Relaxed structures: Cmc21 Rb2S3(110) on Fd-3m Si(100)

3 cells of Rb2S3(110) on 10 of Si(100), with [001] along [011]; the film is strained by +0.5% and +0.2% in the plane and −0.2% along its normal. The learned potential PET-MAD placed the film on the substrate, for up to three pairs of terminations. DFT then relaxed up to 6 Å on each side of the interface, with the rest of the substrate held and the rest of the film rigid, and the same atoms of each slab alone.

The interface (20 H, 36 Rb, 54 S and 170 Si atoms), relaxed in r2SCAN+rVV10:
280
Lattice="7.6806 0 0 0 19.2015 0 0 0 56" pbc="T T F"
H 1.923 1.659 7.089
H 5.763 1.659 7.089
H 1.923 5.5 7.089
H 5.763 5.5 7.089
H 1.923 9.34 7.089
H 5.763 9.34 7.089
H 1.923 13.18 7.089
H 5.763 13.18 7.089
H 1.923 17.021 7.089
H 5.763 17.021 7.089
H 1.915 3.691 8.239
H 5.755 3.691 8.239
H 1.915 7.531 8.239
H 5.755 7.531 8.239
H 1.915 11.371 8.239
H 5.755 11.371 8.239
H 1.915 15.211 8.239
H 5.755 15.211 8.239
H 1.915 19.052 8.239
H 5.755 19.052 8.239
Si 1.92 2.223 8.463
Si 5.76 2.223 8.463
Si 1.92 6.063 8.463
Si 5.76 6.063 8.463
Si 1.92 9.904 8.463
Si 5.76 9.904 8.463
Si 1.92 13.744 8.463
Si 5.76 13.744 8.463
Si 1.92 17.584 8.463
Si 5.76 17.584 8.463
Si 3.839 1.895 9.754
Si 7.679 1.895 9.754
Si 3.839 5.736 9.754
Si 7.679 5.736 9.754
Si 3.839 9.576 9.754
Si 7.679 9.576 9.754
Si 3.839 13.416 9.754
Si 7.679 13.416 9.754
Si 3.839 17.257 9.754
Si 7.679 17.257 9.754
Si 0 3.818 11.111
Si 3.841 3.818 11.111
Si 0 7.658 11.111
Si 3.841 7.658 11.111
Si 0 11.498 11.111
Si 3.841 11.498 11.111
Si 0 15.339 11.111
Si 3.841 15.339 11.111
Si 0 19.179 11.111
Si 3.841 19.179 11.111
Si 1.92 0.002 12.467
Si 5.76 0.002 12.467
Si 1.92 3.842 12.467
Si 5.76 3.842 12.467
Si 1.92 7.683 12.467
Si 5.76 7.683 12.467
Si 1.92 11.523 12.467
Si 5.76 11.523 12.467
Si 1.92 15.363 12.467
Si 5.76 15.363 12.467
Si 1.92 1.92 13.821
Si 5.76 1.92 13.821
Si 1.92 5.76 13.821
Si 5.76 5.76 13.821
Si 1.92 9.601 13.821
Si 5.76 9.601 13.821
Si 1.92 13.441 13.821
Si 5.76 13.441 13.821
Si 1.92 17.281 13.821
Si 5.76 17.281 13.821
Si 0 1.92 15.179
Si 3.84 1.92 15.179
Si 0 5.76 15.179
Si 3.84 5.76 15.179
Si 0 9.601 15.179
Si 3.84 9.601 15.179
Si 0 13.441 15.179
Si 3.84 13.441 15.179
Si 0 17.281 15.179
Si 3.84 17.281 15.179
Si 0 0 16.537
Si 3.84 0 16.537
Si 0 3.84 16.537
Si 3.84 3.84 16.537
Si 0 7.681 16.537
Si 3.84 7.681 16.537
Si 0 11.521 16.537
Si 3.84 11.521 16.537
Si 0 15.361 16.537
Si 3.84 15.361 16.537
Si 1.92 0 17.895
Si 5.76 0 17.895
Si 1.92 3.84 17.895
Si 5.76 3.84 17.895
Si 1.92 7.681 17.895
Si 5.76 7.681 17.895
Si 1.92 11.521 17.895
Si 5.76 11.521 17.895
Si 1.92 15.361 17.895
Si 5.76 15.361 17.895
Si 1.92 1.92 19.252
Si 5.76 1.92 19.252
Si 1.92 5.76 19.252
Si 5.76 5.76 19.252
Si 1.92 9.601 19.252
Si 5.76 9.601 19.252
Si 1.92 13.441 19.252
Si 5.76 13.441 19.252
Si 1.92 17.281 19.252
Si 5.76 17.281 19.252
Si 0 1.92 20.61
Si 3.84 1.92 20.61
Si 0 5.76 20.61
Si 3.84 5.76 20.61
Si 0 9.601 20.61
Si 3.84 9.601 20.61
Si 0 13.441 20.61
Si 3.84 13.441 20.61
Si 0 17.281 20.61
Si 3.84 17.281 20.61
Si 0 0 21.968
Si 3.84 0 21.968
Si 0 3.84 21.968
Si 3.84 3.84 21.968
Si 0 7.681 21.968
Si 3.84 7.681 21.968
Si 0 11.521 21.968
Si 3.84 11.521 21.968
Si 0 15.361 21.968
Si 3.84 15.361 21.968
Si 1.92 0 23.326
Si 5.76 0 23.326
Si 1.92 3.84 23.326
Si 5.76 3.84 23.326
Si 1.92 7.681 23.326
Si 5.76 7.681 23.326
Si 1.92 11.521 23.326
Si 5.76 11.521 23.326
Si 1.92 15.361 23.326
Si 5.76 15.361 23.326
Si 1.92 1.92 24.683
Si 5.76 1.92 24.683
Si 1.92 5.76 24.683
Si 5.76 5.76 24.683
Si 1.92 9.601 24.683
Si 5.76 9.601 24.683
Si 1.92 13.441 24.683
Si 5.76 13.441 24.683
Si 1.92 17.281 24.683
Si 5.76 17.281 24.683
Si 3.831 1.869 25.997
Si 3.854 5.691 26.034
Si 7.679 5.824 26.041
Si 3.842 9.67 26.037
Si 3.833 13.424 26.006
Si 0.01 17.329 25.98
Si 0.005 1.912 26.124
Si 0.001 9.557 26.054
Si 0.013 13.445 26.121
Si 3.845 17.306 26.082
Si 3.914 7.68 27.252
Si 3.885 15.314 27.345
Si 3.901 3.724 27.39
Si 7.655 3.944 27.395
Si 0.026 15.494 27.386
Si 3.853 0.05 27.466
Si 7.651 7.683 27.514
Si 0.016 11.421 27.456
Si 3.874 11.593 27.467
Si 0.019 19.119 27.479
Si 1.928 3.806 28.704
Si 2.042 7.688 28.696
Si 1.998 15.481 28.721
Si 5.758 15.506 28.734
Si 5.783 3.823 28.831
Si 5.646 7.697 28.823
Si 5.762 19.149 28.835
Si 1.952 11.427 28.872
Si 5.781 11.405 28.872
Si 1.957 19.143 28.913
Si 2.966 5.721 29.526
Si 1.214 13.527 29.666
Si 6.561 13.525 29.695
Si 1.106 1.945 29.872
Si 2.853 9.494 29.979
Si 6.405 1.891 30.052
Si 5.173 5.745 30.109
Si 2.815 17.221 30.12
Si 5.201 17.264 30.186
Si 5.229 9.543 30.259
S 0.14 14.046 31.502
S 2.04 8.694 31.87
S 0.92 2.394 31.991
Rb 0.336 5.594 32.047
Rb 0.009 18.416 31.977
Rb 7.645 11.08 32.055
S 3.047 16.988 32.357
S 2.668 3.459 33.066
S 2.874 10.032 33.348
Rb 5.739 15.337 33.497
Rb 5.829 2.456 33.677
Rb 5.97 8.754 33.729
S 1.621 16.628 33.933
S 5.239 12.031 34.133
S 5.433 5.638 34.162
S 5.357 18.458 34.249
Rb 2.233 13.507 34.708
Rb 2.347 0.637 34.795
S 1.584 3.93 34.756
S 1.44 10.228 34.822
Rb 2.521 7.103 34.97
S 6.462 12.796 35.639
S 6.552 0.001 35.783
S 6.579 6.341 35.761
S 5.367 7.751 36.74
S 5.308 14.211 36.656
S 5.333 1.395 36.765
Rb 4.123 4.463 37.037
Rb 4.097 10.935 37.045
Rb 4.103 17.326 37.018
Rb 0.29 3.341 37.796
Rb 0.29 9.742 37.796
Rb 0.29 16.142 37.796
S 1.536 0.122 38.064
S 1.536 6.523 38.064
S 1.536 12.923 38.064
S 2.681 1.485 39.154
S 2.681 7.886 39.154
S 2.681 14.286 39.154
Rb 6.245 0.612 39.75
Rb 6.245 7.013 39.75
Rb 6.245 13.413 39.75
S 5.382 3.781 40.024
S 5.382 10.182 40.024
S 5.382 16.582 40.024
S 1.496 2.111 40.756
S 1.496 8.512 40.756
S 1.496 14.912 40.756
Rb 2.397 5.273 41.026
Rb 2.397 11.674 41.026
Rb 2.397 18.074 41.026
S 6.537 4.397 41.647
S 6.537 10.798 41.647
S 6.537 17.198 41.647
S 5.355 5.758 42.711
S 5.355 12.158 42.711
S 5.355 18.559 42.711
Rb 4.124 2.526 42.974
Rb 4.124 8.926 42.974
Rb 4.124 15.327 42.974
Rb 0.29 1.31 43.842
Rb 0.29 7.71 43.842
Rb 0.29 14.111 43.842
S 1.514 4.518 44.118
S 1.514 10.918 44.118
S 1.514 17.319 44.118
S 2.689 5.871 45.202
S 2.689 12.272 45.202
S 2.689 18.672 45.202
Rb 6.229 5.043 45.862
Rb 6.229 11.443 45.862
Rb 6.229 17.844 45.862
S 5.339 1.831 46
S 5.339 8.232 46
S 5.339 14.632 46
S 1.542 0.047 46.851
S 1.542 6.448 46.851
S 1.542 12.848 46.851
Rb 2.26 3.233 47.078
Rb 2.26 9.634 47.078
Rb 2.26 16.034 47.078
S 6.391 2.432 47.702
S 6.391 8.833 47.702
S 6.391 15.233 47.702
Rb 4.292 0.331 48.85
S 5.101 3.541 48.887
Rb 4.292 6.732 48.85
S 5.101 9.941 48.887
Rb 4.292 13.132 48.85
S 5.101 16.342 48.887

The strained slab of Cmc21 Rb2S3(110) alone (36 Rb and 54 S atoms), relaxed in r2SCAN+rVV10:
90
Lattice="7.6806 0 0 0 19.2015 0 0 0 30.24" pbc="T T F"
S 1.34 2.339 6.64
S 1.34 8.739 6.64
S 1.34 15.14 6.64
Rb 0.5 5.555 6.67
Rb 0.5 11.955 6.67
Rb 0.5 18.356 6.67
S 2.619 3.473 7.82
S 2.619 9.874 7.82
S 2.619 16.274 7.82
Rb 6.157 2.643 8.432
Rb 6.157 9.044 8.432
Rb 6.157 15.444 8.432
S 5.425 5.826 8.673
S 5.425 12.227 8.673
S 5.425 18.627 8.673
S 1.548 4.052 9.518
S 1.548 10.453 9.518
S 1.548 16.853 9.518
Rb 2.447 0.843 9.649
Rb 2.447 7.243 9.649
Rb 2.447 13.643 9.649
S 6.589 0.023 10.308
S 6.589 6.424 10.308
S 6.589 12.824 10.308
S 5.404 1.372 11.389
S 5.404 7.773 11.389
S 5.404 14.173 11.389
Rb 4.188 4.564 11.679
Rb 4.188 10.965 11.679
Rb 4.188 17.365 11.679
Rb 0.341 3.351 12.527
Rb 0.341 9.751 12.527
Rb 0.341 16.152 12.527
S 1.587 0.131 12.794
S 1.587 6.532 12.794
S 1.587 12.932 12.794
S 2.732 1.494 13.885
S 2.732 7.895 13.885
S 2.732 14.295 13.885
Rb 6.296 0.622 14.48
Rb 6.296 7.022 14.48
Rb 6.296 13.422 14.48
S 5.433 3.79 14.754
S 5.433 10.191 14.754
S 5.433 16.591 14.754
S 1.547 2.121 15.486
S 1.547 8.521 15.486
S 1.547 14.922 15.486
Rb 2.448 5.282 15.757
Rb 2.448 11.683 15.757
Rb 2.448 18.084 15.757
S 6.588 4.407 16.377
S 6.588 10.807 16.377
S 6.588 17.208 16.377
S 5.406 5.767 17.441
S 5.406 12.167 17.441
S 5.406 18.568 17.441
Rb 4.175 2.535 17.704
Rb 4.175 8.935 17.704
Rb 4.175 15.336 17.704
Rb 0.341 1.319 18.572
Rb 0.341 7.72 18.572
Rb 0.341 14.12 18.572
S 1.565 4.527 18.848
S 1.565 10.928 18.848
S 1.565 17.328 18.848
S 2.74 5.88 19.932
S 2.74 12.281 19.932
S 2.74 18.681 19.932
Rb 6.28 5.052 20.592
Rb 6.28 11.453 20.592
Rb 6.28 17.853 20.592
S 5.39 1.84 20.731
S 5.39 8.241 20.731
S 5.39 14.641 20.731
S 1.593 0.057 21.581
S 1.593 6.457 21.581
S 1.593 12.858 21.581
Rb 2.311 3.242 21.808
Rb 2.311 9.643 21.808
Rb 2.311 16.043 21.808
S 6.442 2.442 22.432
S 6.442 8.842 22.432
S 6.442 15.243 22.432
Rb 4.343 0.341 23.58
S 5.152 3.55 23.617
Rb 4.343 6.741 23.58
S 5.152 9.951 23.617
Rb 4.343 13.141 23.58
S 5.152 16.351 23.617
